Relaxed surfaces of Sc5N4O (I4/m)

Miller indices refer to the conventional cell with roughly a = 7.1 Å, c = 4.5 Å. A slab's termination, or an adsorbate's site, needn't be the most stable one. Unless it was free, the lattice is the bulk crystal's, which may come from another functional.

A (001) slab with Sc10O2 beyond the crystal's formula (16 N, 6 O and 30 Sc atoms), relaxed in r2SCAN:
52
Lattice="7.0909 0 0 0 7.0909 0 0 0 26.1018" pbc="T T F"
Sc 2.824 1.463 7.525
Sc 5.628 2.824 7.525
O 3.545 3.545 7.503
Sc 1.463 4.267 7.525
Sc 4.267 5.628 7.525
Sc 0 0 7.56
N 2.831 1.425 9.644
N 5.666 2.831 9.644
N 1.425 4.26 9.644
N 4.26 5.666 9.644
O 0 0 9.692
Sc 3.545 3.545 9.718
Sc 4.932 0.715 9.762
Sc 0.715 2.159 9.762
Sc 6.376 4.932 9.762
Sc 2.159 6.376 9.762
N 4.972 0.71 11.923
Sc 2.819 1.388 11.949
N 0.71 2.119 11.923
Sc 5.703 2.819 11.949
O 3.545 3.545 11.929
Sc 1.388 4.272 11.949
N 6.381 4.972 11.923
Sc 4.272 5.703 11.949
N 2.119 6.381 11.923
Sc 0 0 11.956
Sc 3.545 3.545 14.146
O 0 0 14.173
Sc 4.933 0.727 14.153
N 2.836 1.426 14.179
Sc 0.727 2.158 14.153
N 5.665 2.836 14.179
N 1.426 4.255 14.179
Sc 6.364 4.933 14.153
N 4.255 5.665 14.179
Sc 2.158 6.364 14.153
Sc 2.83 1.386 16.34
Sc 5.704 2.83 16.34
Sc 1.386 4.26 16.34
Sc 4.26 5.704 16.34
Sc 0 0 16.384
O 3.545 3.545 16.41
N 4.97 0.715 16.458
N 0.715 2.121 16.458
N 6.376 4.97 16.458
N 2.121 6.376 16.458
Sc 3.545 3.545 18.542
O 0 0 18.598
Sc 5.008 0.722 18.577
Sc 0.722 2.083 18.577
Sc 6.369 5.008 18.577
Sc 2.083 6.369 18.577

A (001) slab with N2Sc15O3 beyond the crystal's formula (38 N, 12 O and 60 Sc atoms), relaxed in r2SCAN:
110
Lattice="7.0909 0 0 0 14.1817 0 0 0 26.1018" pbc="T T F"
Sc 0.024 0.127 7.473
Sc 2.781 1.536 7.515
N 0.716 2.14 7.466
Sc 5.727 2.923 7.533
O 3.539 3.548 7.488
Sc 1.359 4.216 7.537
N 6.374 4.979 7.476
Sc 4.324 5.655 7.54
Sc 6.976 7.02 7.484
N 4.961 7.782 7.468
Sc 2.923 8.489 7.512
Sc 5.608 9.835 7.52
O 3.561 10.595 7.479
Sc 1.473 11.322 7.511
Sc 4.255 12.712 7.515
N 2.841 1.428 9.645
N 2.821 8.503 9.649
N 5.671 9.918 9.649
N 1.422 11.35 9.63
N 4.263 12.761 9.63
O 0.009 0.016 9.678
Sc 0.716 2.157 9.731
N 5.658 2.834 9.664
Sc 3.544 3.551 9.725
N 1.43 4.264 9.668
Sc 6.373 4.934 9.737
N 4.249 5.659 9.668
O 7.083 7.086 9.682
Sc 4.926 7.807 9.728
Sc 3.547 10.631 9.712
Sc 6.379 12.026 9.74
Sc 4.933 0.721 9.762
Sc 2.153 6.368 9.772
Sc 0.726 9.243 9.756
Sc 2.159 13.463 9.759
Sc 0.002 0.002 11.947
N 4.973 0.708 11.922
Sc 2.815 1.387 11.948
N 0.709 2.117 11.933
Sc 5.711 2.819 11.948
O 3.545 3.545 11.93
Sc 1.379 4.268 11.949
N 6.384 4.974 11.935
Sc 4.28 5.707 11.947
N 2.114 6.382 11.923
Sc 7.084 7.091 11.949
N 4.973 7.8 11.931
Sc 2.822 8.479 11.944
N 0.71 9.209 11.919
Sc 5.702 9.909 11.939
O 3.546 10.638 11.926
Sc 1.387 11.364 11.946
N 6.381 12.064 11.916
Sc 4.274 12.793 11.948
N 2.121 13.471 11.92
Sc 4.935 0.727 14.163
N 2.836 1.427 14.183
Sc 0.724 2.157 14.158
N 5.663 2.837 14.171
Sc 3.553 3.546 14.152
N 1.431 4.255 14.178
Sc 6.357 4.929 14.155
N 4.253 5.662 14.167
Sc 2.166 6.368 14.153
O 0 7.092 14.171
Sc 4.925 7.817 14.154
N 2.836 8.52 14.169
Sc 0.731 9.249 14.154
N 5.663 9.928 14.18
Sc 3.543 10.634 14.155
N 1.424 11.347 14.182
Sc 6.362 12.025 14.154
N 4.255 12.754 14.186
Sc 2.159 13.454 14.156
O 0 14.18 14.176
Sc 2.82 1.394 16.346
Sc 1.393 4.268 16.33
Sc 5.703 9.915 16.34
Sc 1.386 11.355 16.343
Sc 7.089 0.006 16.39
Sc 5.71 2.829 16.373
O 3.553 3.55 16.42
N 6.387 4.977 16.434
Sc 4.263 5.702 16.365
N 2.115 6.373 16.434
Sc 0.001 7.085 16.377
N 4.978 7.803 16.438
Sc 2.829 8.479 16.371
O 3.536 10.62 16.424
Sc 4.257 12.792 16.362
N 4.965 0.718 16.452
N 0.724 2.134 16.453
N 0.704 9.208 16.457
N 6.373 12.057 16.472
N 2.124 13.468 16.472
O 7.075 0.042 18.622
Sc 5.028 0.802 18.581
Sc 0.623 2.148 18.59
N 5.676 2.854 18.634
Sc 3.661 3.616 18.618
Sc 6.312 4.982 18.561
N 4.262 5.657 18.626
Sc 2.186 6.42 18.564
O 0.007 7.089 18.614
Sc 4.909 7.713 18.569
N 2.83 8.496 18.636
Sc 0.765 9.101 18.587
Sc 3.521 10.509 18.628
Sc 6.381 12.106 18.586
Sc 2.072 13.496 18.591

A (001) slab with Sc15O3 beyond the crystal's formula (36 N, 12 O and 60 Sc atoms), relaxed in r2SCAN:
108
Lattice="10.028 0 0 0 10.028 0 0 0 26.1018" pbc="T T F"
Sc 6.985 0.948 7.515
Sc 4.031 1.938 7.514
Sc 0.983 3.076 7.514
Sc 8.057 4.066 7.515
O 0.021 5.045 7.485
Sc 4.951 5.119 7.471
Sc 1.998 6.114 7.541
N 4.017 7.013 7.472
Sc 9.124 7.022 7.521
N 0.997 8.029 7.472
Sc 5.918 8.02 7.521
Sc 3.016 8.928 7.541
Sc 0.063 9.923 7.471
O 4.993 9.997 7.485
N 7.02 0.99 9.629
N 4.021 2.004 9.628
N 0.993 3.01 9.628
N 8.022 4.024 9.629
Sc 9.009 2.022 9.739
Sc 6.033 2.992 9.739
Sc 0.003 5.021 9.722
O 5.002 5.021 9.688
N 2 6.006 9.674
Sc 3.999 7.042 9.739
N 9.025 7.023 9.656
Sc 1.015 8 9.739
N 6.017 8.019 9.656
N 3.014 9.036 9.674
O 0.012 10.021 9.688
Sc 5.011 10.021 9.722
Sc 2.032 1.017 9.761
Sc 2.982 3.997 9.761
Sc 7.049 6.034 9.772
Sc 7.993 9.008 9.772
O 5.014 0 11.927
N 1.999 0.998 11.919
Sc 7.054 1.016 11.943
Sc 4.006 2.041 11.944
N 9.032 2 11.912
Sc 1.008 2.973 11.944
N 6.01 3.014 11.912
N 3.015 4.016 11.919
Sc 7.988 3.998 11.943
O 0 5.014 11.927
Sc 5.013 5.016 11.947
Sc 2.042 6.032 11.948
N 7.015 6.01 11.927
N 4.018 7.012 11.939
N 0.996 8.03 11.939
Sc 2.972 9.01 11.948
N 8.027 9.032 11.927
Sc 0.001 10.026 11.947
Sc 9.019 7.055 11.953
Sc 6.023 7.987 11.953
Sc 9.019 2.041 14.149
Sc 6.023 2.973 14.149
O 0 0 14.175
Sc 5.013 0.002 14.155
Sc 2.042 1.018 14.154
N 7.015 0.996 14.175
N 4.018 1.998 14.162
N 0.996 3.016 14.162
Sc 2.972 3.996 14.154
N 8.027 4.018 14.175
Sc 0.001 5.012 14.155
O 5.014 5.014 14.175
N 1.999 6.012 14.183
Sc 7.054 6.03 14.158
N 9.032 7.014 14.19
Sc 4.006 7.055 14.158
Sc 1.008 7.987 14.158
N 6.01 8.028 14.19
N 3.015 9.03 14.183
Sc 7.988 9.012 14.158
Sc 7.049 1.02 16.33
Sc 7.993 3.994 16.33
Sc 2.032 6.031 16.341
Sc 2.982 9.011 16.341
Sc 0.003 0.007 16.38
O 5.002 0.007 16.414
N 2 0.992 16.427
Sc 3.999 2.028 16.362
N 9.025 2.009 16.446
Sc 1.015 2.986 16.362
N 6.017 3.005 16.446
N 3.014 4.022 16.427
O 0.012 5.007 16.414
Sc 5.011 5.007 16.38
Sc 9.009 7.036 16.363
Sc 6.033 8.006 16.363
N 7.02 6.004 16.472
N 4.021 7.018 16.474
N 0.993 8.024 16.474
N 8.022 9.038 16.472
O 0.021 0.031 18.617
Sc 4.951 0.105 18.63
Sc 1.998 1.1 18.561
N 4.017 1.999 18.63
Sc 9.124 2.008 18.58
N 0.997 3.015 18.63
Sc 5.918 3.006 18.58
Sc 3.016 3.914 18.561
Sc 0.063 4.909 18.63
O 4.993 4.983 18.617
Sc 6.985 5.962 18.587
Sc 4.031 6.952 18.588
Sc 0.983 8.09 18.588
Sc 8.057 9.08 18.587

A (001) slab (20 N, 5 O and 25 Sc atoms), relaxed in r2SCAN:
50
Lattice="7.0909 0 0 0 7.0909 0 0 0 23.8614" pbc="T T F"
Sc 0 0 7.497
N 4.968 0.708 7.469
Sc 2.811 1.374 7.529
N 0.708 2.123 7.469
Sc 5.716 2.811 7.529
O 3.545 3.545 7.495
Sc 1.374 4.28 7.529
N 6.383 4.968 7.469
Sc 4.28 5.716 7.529
N 2.123 6.383 7.469
O 0 0 9.668
Sc 4.93 0.73 9.712
N 2.834 1.427 9.665
Sc 0.73 2.161 9.712
N 5.664 2.834 9.665
Sc 3.545 3.545 9.704
N 1.427 4.257 9.665
Sc 6.361 4.93 9.712
N 4.257 5.664 9.665
Sc 2.161 6.361 9.712
Sc 0 0 11.931
N 4.974 0.711 11.931
Sc 2.815 1.381 11.931
N 0.711 2.117 11.931
Sc 5.71 2.815 11.931
O 3.545 3.545 11.931
Sc 1.381 4.276 11.931
N 6.38 4.974 11.931
Sc 4.276 5.71 11.931
N 2.117 6.38 11.931
Sc 4.93 0.73 14.15
Sc 0.73 2.161 14.15
Sc 6.361 4.93 14.15
Sc 2.161 6.361 14.15
O 0 0 14.194
N 2.834 1.427 14.196
N 5.664 2.834 14.196
Sc 3.545 3.545 14.157
N 1.427 4.257 14.196
N 4.257 5.664 14.196
Sc 2.811 1.374 16.333
Sc 5.716 2.811 16.333
Sc 1.374 4.28 16.333
Sc 4.28 5.716 16.333
Sc 0 0 16.364
N 4.968 0.708 16.392
N 0.708 2.123 16.392
O 3.545 3.545 16.366
N 6.383 4.968 16.392
N 2.123 6.383 16.392

A (001) slab with N2Sc5O beyond the crystal's formula (38 N, 10 O and 50 Sc atoms), relaxed in r2SCAN:
98
Lattice="7.0909 0 0 0 14.1817 0 0 0 23.8614" pbc="T T F"
N 4.971 7.792 7.45
N 4.964 0.706 7.472
Sc 2.817 1.35 7.534
N 0.704 2.13 7.466
Sc 5.689 2.78 7.537
O 3.537 3.559 7.475
Sc 1.338 4.157 7.504
N 6.387 4.977 7.454
Sc 4.369 5.662 7.51
Sc 7.004 7.153 7.479
Sc 2.856 8.595 7.524
N 0.724 9.2 7.458
Sc 5.73 9.937 7.542
O 3.549 10.623 7.495
Sc 1.371 11.39 7.538
N 6.384 12.06 7.472
Sc 4.28 12.808 7.538
N 2.122 13.471 7.471
Sc 7.087 14.17 7.505
N 1.426 4.256 9.645
N 4.254 5.663 9.646
Sc 4.927 0.727 9.719
N 2.831 1.422 9.664
Sc 0.725 2.15 9.722
N 5.661 2.83 9.663
Sc 3.539 3.553 9.7
Sc 6.377 4.931 9.711
O 0.001 7.093 9.659
Sc 4.922 7.815 9.715
N 2.835 8.52 9.655
Sc 0.734 9.246 9.714
N 5.666 9.927 9.669
Sc 3.55 10.642 9.728
N 1.429 11.349 9.67
Sc 6.363 12.021 9.722
N 4.259 12.756 9.671
Sc 2.161 13.45 9.718
O -0.001 14.18 9.669
Sc 2.159 6.365 9.765
Sc 0 0 11.931
N 4.972 0.711 11.93
Sc 2.815 1.383 11.927
N 0.71 2.116 11.928
Sc 5.708 2.82 11.926
O 3.543 3.542 11.921
Sc 1.378 4.273 11.93
N 6.38 4.973 11.928
Sc 4.277 5.702 11.927
N 2.121 6.378 11.922
Sc 0 7.091 11.931
N 4.97 7.804 11.94
Sc 2.814 8.48 11.934
N 0.711 9.209 11.933
Sc 5.713 9.909 11.931
O 3.547 10.639 11.941
Sc 1.383 11.362 11.936
N 6.381 12.065 11.933
Sc 4.276 12.799 11.935
N 2.119 13.47 11.931
Sc 4.93 0.732 14.143
Sc 0.728 2.161 14.139
Sc 3.54 3.54 14.133
Sc 6.357 4.936 14.148
Sc 2.169 6.367 14.147
Sc 4.932 7.816 14.097
Sc 6.366 12.032 14.139
Sc 2.164 13.455 14.143
O 0.001 0.002 14.192
N 2.832 1.426 14.191
N 5.662 2.833 14.192
N 1.425 4.254 14.193
N 4.256 5.661 14.206
O 7.09 7.088 14.202
N 2.837 8.519 14.215
Sc 0.714 9.25 14.151
N 5.664 9.925 14.216
Sc 3.552 10.629 14.162
N 1.43 11.352 14.198
N 4.26 12.76 14.198
Sc 2.811 1.374 16.324
Sc 5.72 2.792 16.324
Sc 1.361 4.244 16.32
Sc 4.235 5.587 16.338
Sc 1.402 11.402 16.324
Sc 4.274 12.832 16.328
Sc 0.004 0.012 16.356
N 4.969 0.711 16.391
N 0.707 2.121 16.389
O 3.542 3.559 16.367
N 6.367 4.982 16.404
N 2.12 6.39 16.412
Sc 0.087 7.029 16.383
Sc 2.722 8.52 16.351
N 0.704 9.205 16.408
Sc 5.753 10.024 16.358
O 3.554 10.622 16.386
N 6.387 12.052 16.395
N 2.127 13.476 16.39

A (001) slab with Sc5O beyond the crystal's formula (36 N, 10 O and 50 Sc atoms), relaxed in r2SCAN:
96
Lattice="10.028 0 0 0 10.028 0 0 0 23.8614" pbc="T T F"
Sc 0.099 0.079 7.488
N 1.996 1.001 7.471
Sc 7.005 1.108 7.516
Sc 3.976 2.027 7.549
N 9.016 2.004 7.457
Sc 1.038 2.987 7.549
N 6.026 3.01 7.457
Sc 8.037 3.906 7.516
N 3.018 4.013 7.471
Sc 4.915 4.935 7.488
O 10.023 5.033 7.477
Sc 2.066 6.025 7.548
N 4.03 7.011 7.46
Sc 9.18 7.01 7.496
N 0.984 8.031 7.46
Sc 5.862 8.032 7.496
Sc 2.948 9.017 7.548
O 5.019 10.009 7.477
N 7.014 0.99 9.649
N 8.028 4.024 9.649
N 9.029 7.018 9.631
N 6.013 8.024 9.631
O 0.001 0.005 9.663
Sc 5.013 0.003 9.719
Sc 2.046 1.017 9.735
N 4.021 2.001 9.673
Sc 9.017 2.031 9.719
N 0.993 3.013 9.673
Sc 6.025 2.983 9.719
Sc 2.968 3.997 9.735
Sc 0.001 5.011 9.719
O 5.013 5.009 9.663
N 2.003 6.009 9.672
Sc 3.998 7.049 9.722
Sc 1.016 7.993 9.722
N 3.011 9.032 9.672
Sc 7.057 6.034 9.751
Sc 7.985 9.008 9.751
Sc 0 0 11.931
O 5.014 0 11.931
Sc 7.057 1.021 11.928
Sc 4.007 2.042 11.934
N 9.033 1.997 11.93
Sc 1.007 2.972 11.934
N 6.009 3.017 11.93
Sc 7.985 3.993 11.928
O 0 5.014 11.931
Sc 5.014 5.014 11.931
Sc 2.043 6.035 11.933
N 7.017 6.01 11.911
N 4.019 7.011 11.932
Sc 9.021 7.056 11.928
N 0.995 8.031 11.932
Sc 6.021 7.986 11.928
Sc 2.971 9.007 11.933
N 8.025 9.032 11.911
N 2.003 0.996 11.951
N 3.011 4.018 11.951
Sc 2.043 1.02 14.111
Sc 9.012 2.035 14.139
Sc 6.03 2.979 14.139
Sc 2.971 3.994 14.111
Sc 10.027 5.017 14.142
Sc 7.06 6.031 14.127
Sc 4.003 7.045 14.142
Sc 1.011 7.997 14.142
Sc 7.982 9.011 14.127
Sc 5.015 10.025 14.142
N 7.017 0.995 14.19
N 4.015 2.004 14.23
N 0.999 3.01 14.23
N 8.025 4.018 14.19
O 5.015 5.019 14.198
N 2 6.004 14.213
N 9.035 7.015 14.188
N 6.007 8.027 14.188
N 3.014 9.038 14.213
O 10.027 10.023 14.198
Sc 7.08 1.011 16.314
Sc 7.962 4.003 16.314
Sc 1.991 6.122 16.346
Sc 8.99 7.041 16.313
Sc 6.052 8.001 16.313
Sc 3.023 8.92 16.346
O 5.009 0.019 16.384
Sc 4.166 1.996 16.366
N 9.044 1.997 16.401
Sc 0.848 3.018 16.366
N 5.998 3.017 16.401
O 0.005 4.995 16.384
Sc 5.113 5.093 16.373
N 7.01 6.015 16.39
N 4.002 7.018 16.405
N 1.012 8.024 16.405
N 8.032 9.027 16.39
Sc 9.929 9.949 16.373
